Relaxed structures: Fm-3m Pt(100) on Pm-3m Fe4N(100)

2 cells of Pt(100) on 1 of Fe4N(100), with [010] along [010]; the film is strained by −3.7% and −3.7% in the plane and +5.2% along its normal. The learned potential PET-MAD placed the film on the substrate, for up to three pairs of terminations. DFT then relaxed up to 6 Å on each side of the interface, with the rest of the substrate held and the rest of the film rigid, and the same atoms of each slab alone.

The interface (Fe16N4Pt12), relaxed in r2SCAN+rVV10:
32
Lattice="3.7894 0 0 0 3.7894 0 0 0 38.4" pbc="T T F"
Fe 1.895 0 6.519
Fe 0 1.895 6.519
N 1.895 1.895 6.519
Fe 0 0 8.413
Fe 1.895 1.895 8.413
Fe 1.895 0 10.308
Fe 0 1.895 10.308
N 1.895 1.895 10.308
Fe 0 0 12.203
Fe 1.895 1.895 12.203
Fe 1.895 0 14.097
Fe 0 1.895 14.097
N 1.895 1.895 14.097
Fe 0 0 15.98
Fe 1.895 1.895 15.981
Fe 1.895 0 17.879
Fe 0 1.895 17.879
N 1.895 1.895 17.86
Fe 1.893 1.896 19.82
Fe 0 3.788 19.768
Pt 1.894 0.001 21.623
Pt 3.788 1.895 21.623
Pt 3.788 0.001 23.715
Pt 1.893 1.896 23.719
Pt 1.893 0.001 25.76
Pt 3.787 1.896 25.76
Pt 3.787 0.001 27.809
Pt 1.892 1.896 27.809
Pt 3.784 1.894 29.872
Pt 1.89 3.789 29.872
Pt 1.887 1.894 31.89
Pt 3.782 3.788 31.89

The strained slab of Fm-3m Pt(100) alone (Pt12), relaxed in r2SCAN+rVV10:
12
Lattice="3.7894 0 0 0 3.7894 0 0 0 24" pbc="T T F"
Pt 1.888 0.006 6.895
Pt 3.783 1.9 6.898
Pt 3.784 0.005 8.916
Pt 1.89 1.9 8.917
Pt 1.892 0.005 10.973
Pt 3.786 1.899 10.972
Pt 3.788 0.004 13.023
Pt 1.893 1.899 13.023
Pt 1.89 0.002 15.087
Pt 3.785 1.897 15.087
Pt 3.783 0.001 17.105
Pt 1.888 1.896 17.105
